Relaxed structures: I4/mmm TiAl3(001) on Fm-3m SnF3(100)

5 cells of TiAl3(001) on 2 of SnF3(100), with [2-10] along [001]; the film is strained by +1.8% and +1.8% in the plane and −0.7% along its normal. The learned potential PET-MAD placed the film on the substrate, for up to three pairs of terminations. DFT then relaxed up to 6 Å on each side of the interface, with the rest of the substrate held and the rest of the film rigid, and the same atoms of each slab alone.

The interface (45 Al, 60 F, 20 Sn and 15 Ti atoms), relaxed in r2SCAN+rVV10:
140
Lattice="6.1395 6.1395 0 -6.1395 6.1395 0 0 0 44.8" pbc="T T F"
F -0.054 0.199 6.508
F -0.054 6.338 6.508
F 1.417 4.397 8.128
F 1.417 10.536 8.128
F -1.433 4.386 8.164
Sn -3.058 8.767 8.191
Sn 3.082 8.767 8.191
F -1.433 10.525 8.164
Sn -0.009 5.793 8.337
Sn -0.009 11.933 8.337
F -4.74 7.168 8.8
F -1.421 7.159 8.837
F 1.4 7.168 8.8
F 4.718 7.159 8.837
F 0.011 5.295 10.259
F -3.071 9.187 10.334
F 3.069 9.187 10.334
F 0.011 11.434 10.259
Sn 0 0 12.363
F -1.668 1.667 12.363
F 1.668 1.667 12.363
Sn -3.07 3.07 12.363
Sn 3.07 3.07 12.363
F -4.472 4.472 12.363
F -1.667 4.472 12.363
F 1.667 4.472 12.363
F 4.472 4.472 12.363
Sn 0 6.14 12.363
F -1.667 7.807 12.363
F 1.667 7.807 12.363
F -3.07 3.07 14.346
F 3.07 3.07 14.346
F 0 0 14.721
F 0 6.14 14.721
Sn 0 0 16.704
F -1.402 1.402 16.704
F 1.402 1.402 16.704
Sn -3.07 3.07 16.704
Sn 3.07 3.07 16.704
F -4.737 4.737 16.704
F -1.402 4.737 16.704
F 1.402 4.737 16.704
F 4.737 4.737 16.704
Sn 0 6.14 16.704
F -1.402 7.542 16.704
F 1.402 7.542 16.704
F 0 0 18.687
F 0 6.14 18.687
F -3.07 3.07 19.062
F 3.07 3.07 19.062
Sn 0 0 21.046
F -1.667 1.667 21.046
F 1.667 1.667 21.046
Sn -3.07 3.07 21.046
Sn 3.07 3.07 21.046
F -4.472 4.472 21.046
F -1.667 4.472 21.046
F 1.667 4.472 21.046
F 4.472 4.472 21.046
Sn 0 6.14 21.046
F -1.667 7.807 21.046
F 1.667 7.807 21.046
F -3.079 9.144 23.04
F 3.016 9.253 23.029
F -0.076 5.136 23.124
F -0.69 1.26 23.518
F 2.88 5.901 23.509
F -0.555 10.791 23.681
F 0.778 7.874 23.815
F -1.788 6.921 24.322
Sn 4.493 6.061 24.515
Sn 1.423 9.611 24.769
Sn 0.068 6.072 24.895
Sn -3.733 7.68 24.854
F 1.363 3.694 25.741
F 3.532 7.405 25.738
F -1.685 4.637 25.807
F 6.071 6.196 25.841
F -0.597 8.966 25.779
F 3.835 4.833 25.994
Ti 1.685 3.56 27.602
Ti -1.976 4.902 27.645
Ti -0.65 8.562 27.643
Ti -5.559 6.179 27.745
Ti 2.939 7.47 27.677
Al -3.144 7.349 27.8
Al 4.171 4.872 27.904
Al 1.752 9.851 27.919
Al 0.52 6.138 27.978
Al -0.716 2.452 28.117
Al 1.188 1.815 29.909
Al -2.596 3.079 29.923
Al -0.089 4.305 29.894
Al -3.781 5.536 29.918
Al 2.373 5.51 29.853
Al -1.357 6.746 29.899
Al 4.807 6.722 29.857
Al 1.138 8.001 29.893
Al -2.54 9.17 29.853
Al -0.074 10.441 29.866
Ti 4.207 4.909 31.939
Ti -0.71 2.452 31.961
Al 1.755 3.677 31.983
Al -1.939 4.909 31.999
Al -5.619 6.135 31.995
Ti 0.521 6.126 31.951
Ti -3.157 7.367 31.974
Al 2.976 7.355 31.993
Al -0.706 8.592 31.98
Ti 1.746 9.813 31.985
Al 1.136 1.837 34.075
Al -2.548 3.065 34.075
Al -0.094 4.292 34.075
Al -3.778 5.52 34.075
Al 2.364 5.521 34.075
Al -1.32 6.749 34.075
Al 4.817 6.747 34.075
Al 1.134 7.975 34.075
Al -2.55 9.203 34.075
Al -0.092 10.432 34.075
Al -0.71 2.452 36.141
Al 4.201 4.907 36.141
Al 0.517 6.135 36.141
Al -3.166 7.363 36.141
Al 1.745 9.819 36.141
Ti 1.746 3.678 36.21
Ti -1.938 4.906 36.21
Ti -5.622 6.134 36.21
Ti 2.974 7.362 36.21
Ti -0.71 8.59 36.21
Al 1.132 1.837 38.217
Al -2.551 3.065 38.217
Al -0.099 4.295 38.217
Al -3.783 5.523 38.217
Al 2.36 5.521 38.217
Al -1.324 6.749 38.217
Al 4.813 6.751 38.217
Al 1.129 7.979 38.217
Al -2.555 9.207 38.217
Al -0.096 10.432 38.217

The strained slab of I4/mmm TiAl3(001) alone (45 Al and 15 Ti atoms), relaxed in r2SCAN+rVV10:
60
Lattice="6.1395 6.1395 0 -6.1395 6.1395 0 0 0 24" pbc="T T F"
Al -0.744 2.434 6.738
Al 4.168 4.89 6.738
Al 0.485 6.118 6.738
Al -3.199 7.346 6.738
Al 1.712 9.802 6.738
Ti 1.712 3.662 6.822
Ti -1.972 4.89 6.822
Ti -5.655 6.118 6.822
Ti 2.94 7.346 6.822
Ti -0.744 8.573 6.822
Al 1.099 1.821 8.895
Al -2.585 3.049 8.894
Al -0.129 4.277 8.894
Al -3.813 5.505 8.894
Al 2.326 5.504 8.894
Al -1.357 6.732 8.894
Al 4.782 6.732 8.894
Al 1.099 7.961 8.894
Al -2.585 9.189 8.894
Al -0.129 10.416 8.894
Ti -0.743 2.436 11.044
Al 1.713 3.663 10.992
Al -1.971 4.891 10.992
Ti 4.169 4.891 11.044
Al -5.655 6.119 10.992
Ti 0.485 6.119 11.044
Ti -3.199 7.347 11.044
Al 2.941 7.347 10.992
Al -0.743 8.575 10.992
Ti 1.713 9.803 11.044
Al 1.101 1.823 13.129
Al -2.583 3.051 13.129
Al -0.129 4.277 13.128
Al -3.813 5.505 13.128
Al 2.329 5.506 13.129
Al -1.355 6.734 13.129
Al 4.783 6.733 13.128
Al 1.099 7.961 13.128
Al -2.585 9.189 13.128
Al -0.127 10.418 13.129
Al -0.745 2.437 15.194
Al 4.166 4.893 15.194
Al 0.483 6.121 15.194
Al -3.201 7.349 15.194
Al 1.71 9.804 15.194
Ti 1.711 3.664 15.264
Ti -1.973 4.892 15.264
Ti -5.656 6.12 15.264
Ti 2.939 7.347 15.264
Ti -0.745 8.575 15.264
Al 1.097 1.822 17.27
Al -2.586 3.05 17.27
Al -0.134 4.281 17.271
Al -3.817 5.509 17.271
Al 2.325 5.506 17.27
Al -1.358 6.734 17.27
Al 4.778 6.737 17.271
Al 1.094 7.965 17.271
Al -2.589 9.192 17.271
Al -0.131 10.418 17.27

The interface (45 Al, 60 F, 20 Sn and 15 Ti atoms), relaxed in r2SCAN+rVV10:
140
Lattice="6.1395 6.1395 0 -6.1395 6.1395 0 0 0 46.08" pbc="T T F"
F -0.054 0.199 6.669
F -0.054 6.338 6.669
F -1.433 4.386 8.325
F 1.417 4.397 8.289
F -1.433 10.525 8.325
F 1.417 10.536 8.289
Sn -3.058 8.767 8.351
Sn 3.082 8.767 8.351
Sn -0.009 5.793 8.498
Sn -0.009 11.933 8.498
F -4.74 7.168 8.96
F -1.421 7.159 8.998
F 1.4 7.168 8.96
F 4.718 7.159 8.998
F 0.011 5.295 10.42
F 0.011 11.434 10.42
F -3.071 9.187 10.494
F 3.069 9.187 10.494
Sn 0 0 12.524
F -1.668 1.667 12.524
F 1.668 1.667 12.524
Sn -3.07 3.07 12.524
Sn 3.07 3.07 12.524
F -4.472 4.472 12.524
F -1.667 4.472 12.524
F 1.667 4.472 12.524
F 4.472 4.472 12.524
Sn 0 6.14 12.524
F -1.667 7.807 12.524
F 1.667 7.807 12.524
F -3.07 3.07 14.507
F 3.07 3.07 14.507
F 0 0 14.882
F 0 6.14 14.882
Sn 0 0 16.865
F -1.402 1.402 16.865
F 1.402 1.402 16.865
Sn -3.07 3.07 16.865
Sn 3.07 3.07 16.865
F -4.737 4.737 16.865
F -1.402 4.737 16.865
F 1.402 4.737 16.865
F 4.737 4.737 16.865
Sn 0 6.14 16.865
F -1.402 7.542 16.865
F 1.402 7.542 16.865
F 0 0 18.848
F 0 6.14 18.848
F -3.07 3.07 19.223
F 3.07 3.07 19.223
Sn 0 0 21.206
F -1.667 1.667 21.206
F 1.667 1.667 21.206
Sn -3.07 3.07 21.206
Sn 3.07 3.07 21.206
F -4.472 4.472 21.206
F -1.667 4.472 21.206
F 1.667 4.472 21.206
F 4.472 4.472 21.206
Sn 0 6.14 21.206
F -1.667 7.807 21.206
F 1.667 7.807 21.206
F 3.068 3.086 23.147
F 3.088 9.152 23.247
F 1.185 6.142 23.286
F -0.138 11.216 23.331
F -0.631 4.494 24.806
F -4.748 6.984 24.886
F 4.757 7.052 25.016
F -0.847 7.29 24.954
Sn 0.579 6.004 25.124
Sn 0.04 11.784 25.174
Sn -2.703 2.894 25.399
F 1.464 10.413 25.497
F 1.843 7.54 25.568
F 2.049 4.847 25.699
F -1.318 10.522 25.841
Sn -2.952 8.854 26.223
F 0.02 5.93 27.123
F -5.948 6.141 27.168
Al 1.342 3.365 28.813
Al -1.134 8.475 28.823
Al -1.147 2.329 28.946
Al 3.704 4.711 28.933
Al 0.108 5.939 28.901
Al 2.637 7.174 28.948
Al 0.092 12.083 28.939
Al -2.432 4.689 28.953
Al -3.501 7.126 28.97
Al 1.34 9.538 28.955
Ti 0.721 1.614 30.908
Ti 1.911 5.307 30.9
Ti -1.704 6.549 30.91
Ti -0.519 10.248 30.902
Al -0.516 4.067 30.963
Al -4.181 5.304 30.998
Al 4.379 6.557 30.994
Al 0.72 7.791 30.968
Al -2.965 9.002 30.979
Ti 3.168 9 30.993
Al 1.325 3.468 33.048
Al 0.102 5.927 33.046
Al -1.123 8.386 33.05
Al 0.101 12.067 33.05
Al -1.125 2.238 33.062
Al -2.349 4.704 33.061
Al 3.778 4.7 33.051
Al -3.577 7.157 33.056
Al 2.549 7.151 33.061
Al 1.325 9.617 33.064
Ti -0.513 4.086 35.147
Ti -4.196 5.314 35.147
Ti 4.399 6.542 35.147
Ti 0.715 7.77 35.147
Ti -2.969 8.998 35.147
Al 0.713 1.63 35.212
Al 1.941 5.314 35.212
Al -1.743 6.542 35.212
Al 3.169 8.998 35.212
Al -0.515 10.226 35.212
Al -1.129 2.242 37.341
Al 1.328 3.471 37.341
Al -2.356 4.699 37.341
Al 3.783 4.698 37.341
Al 0.099 5.926 37.341
Al -3.585 7.154 37.341
Al 2.556 7.155 37.341
Al -1.128 8.383 37.341
Al 1.327 9.61 37.341
Al 0.1 12.066 37.341
Ti 0.711 1.625 39.37
Ti 1.939 5.309 39.37
Ti -1.745 6.537 39.37
Ti 3.166 8.993 39.37
Ti -0.517 10.22 39.37
Al -0.515 4.08 39.48
Al -4.199 5.308 39.48
Al 4.397 6.536 39.48
Al 0.713 7.764 39.48
Al -2.971 8.992 39.48

The strained slab of I4/mmm TiAl3(001) alone (45 Al and 15 Ti atoms), relaxed in r2SCAN+rVV10:
60
Lattice="6.1395 6.1395 0 -6.1395 6.1395 0 0 0 24" pbc="T T F"
Al -1.143 2.209 6.744
Al 1.313 3.437 6.744
Al -2.37 4.665 6.744
Al 3.769 4.665 6.744
Al 0.085 5.893 6.744
Al -3.599 7.121 6.744
Al 2.541 7.12 6.744
Al -1.143 8.348 6.744
Al 1.313 9.576 6.744
Al 0.085 12.032 6.744
Ti 0.699 1.595 8.71
Ti 1.927 5.279 8.71
Ti -1.757 6.507 8.71
Ti 3.155 8.963 8.71
Ti -0.529 10.191 8.71
Al -0.529 4.051 8.828
Al -4.213 5.279 8.828
Al 4.383 6.507 8.828
Al 0.699 7.735 8.828
Al -2.985 8.963 8.828
Al -1.143 2.21 10.86
Al 1.312 3.437 10.86
Al -2.371 4.665 10.86
Al 3.768 4.665 10.86
Al 0.085 5.893 10.86
Al -3.599 7.121 10.86
Al 2.54 7.121 10.86
Al -1.144 8.349 10.86
Al 1.313 9.577 10.86
Al 0.084 12.033 10.86
Ti -0.529 4.052 12.942
Ti -4.213 5.28 12.942
Ti 4.383 6.508 12.942
Ti 0.699 7.736 12.942
Ti -2.985 8.963 12.942
Al 0.697 1.596 13.007
Al 1.925 5.28 13.007
Al -1.759 6.508 13.007
Al 3.152 8.964 13.007
Al -0.531 10.192 13.007
Al -1.145 2.208 15.136
Al 1.312 3.437 15.136
Al -2.372 4.665 15.136
Al 3.767 4.664 15.136
Al 0.083 5.892 15.136
Al -3.601 7.12 15.136
Al 2.539 7.121 15.136
Al -1.144 8.348 15.136
Al 1.311 9.576 15.136
Al 0.084 12.032 15.136
Ti 0.694 1.591 17.165
Ti 1.922 5.275 17.165
Ti -1.762 6.503 17.165
Ti 3.15 8.959 17.165
Ti -0.534 10.187 17.165
Al -0.532 4.046 17.275
Al -4.215 5.274 17.275
Al 4.38 6.502 17.275
Al 0.696 7.73 17.275
Al -2.987 8.958 17.275
